Relaxed structures: In0.4375Ga0.5625As/In0.5Al0.5As on In0.5Al0.5As(001)

Each layer is strained to the substrate's lattice, and an alloy is one quasirandom cell.

A superlattice of the two layers (Al12As48Ga14In22), relaxed in r2SCAN:
96
Lattice="8.3099 0 0 0 8.3099 0 0 0 34.9976" pbc="T T T"
In 8.276 4.193 0.744
In 8.278 8.27 0.743
Ga 4.191 4.188 0.76
Ga 4.192 8.274 0.779
As 2.18 4.26 2.155
As 2.166 8.206 2.182
As 6.148 0.001 2.289
As 6.13 4.157 2.262
In 2.123 2.094 3.635
Ga 6.177 2.096 3.648
Ga 2.131 6.217 3.623
Ga 6.185 6.218 3.635
As 0.002 6.151 4.93
As 8.202 2.173 5.038
As 4.158 6.233 5.06
As 4.257 2.075 5.168
Ga 8.269 4.198 6.444
Ga 4.182 4.189 6.467
Ga 4.193 8.274 6.475
In 8.276 8.281 6.47
As 2.08 4.158 7.769
As 2.188 0.004 7.86
As 6.214 4.263 7.885
As 6.125 8.21 7.975
In 2.147 2.105 9.4
In 6.179 2.103 9.406
In 2.135 6.211 9.396
Ga 6.176 6.216 9.399
As 8.206 6.23 10.761
As 0.01 2.079 10.877
As 4.262 6.215 10.966
As 4.163 2.087 11.084
Ga 4.194 4.186 12.401
In 8.275 4.192 12.385
Ga 4.196 8.272 12.402
In 8.277 8.271 12.381
As 2.181 4.26 13.794
As 2.173 8.204 13.808
As 6.13 4.153 13.905
As 6.144 8.308 13.919
In 2.129 2.086 15.267
Ga 6.174 2.086 15.285
Ga 2.136 6.222 15.256
Ga 6.181 6.221 15.272
As 0.004 6.148 16.559
As 8.205 2.16 16.665
As 4.156 6.234 16.712
As 4.257 2.071 16.818
Al 4.184 4.183 18.104
Al 8.274 4.187 18.054
Al 4.187 8.277 18.124
In 8.272 8.274 18.109
As 2.065 4.155 19.373
As 2.181 0.001 19.51
As 6.239 4.269 19.488
As 6.12 8.203 19.625
In 2.113 2.121 21.03
In 6.201 2.119 21.028
In 2.111 6.19 21.03
Al 6.203 6.194 21.029
As 8.203 6.226 22.435
As 4.268 6.113 22.547
As 0.001 2.075 22.552
As 4.157 2.185 22.663
Al 4.186 4.185 24.071
In 8.271 4.188 24.072
In 4.189 8.271 24.067
In 8.269 8.268 24.07
As 2.181 4.268 25.484
As 6.119 4.156 25.598
As 2.073 8.202 25.601
As 6.23 -0.001 25.715
In 2.108 2.115 27.002
Al 6.202 2.112 27.008
Al 2.106 6.196 26.996
Al 6.203 6.198 27.003
As 8.308 6.109 28.313
As 8.201 2.192 28.424
As 4.155 6.226 28.407
As 4.266 2.08 28.518
Al 4.181 4.184 29.825
Al 4.184 8.276 29.816
In 8.271 8.273 29.822
Al 8.274 4.187 29.851
As 2.092 4.157 31.136
As 2.186 0.001 31.209
As 6.207 4.265 31.251
As 6.11 8.203 31.325
In 2.147 2.098 32.762
In 6.174 2.096 32.763
In 2.142 6.215 32.762
Al 6.179 6.218 32.761
As 8.207 6.232 34.116
As 0.007 2.077 34.235
As 4.27 6.224 34.332
As 4.161 2.082 34.448
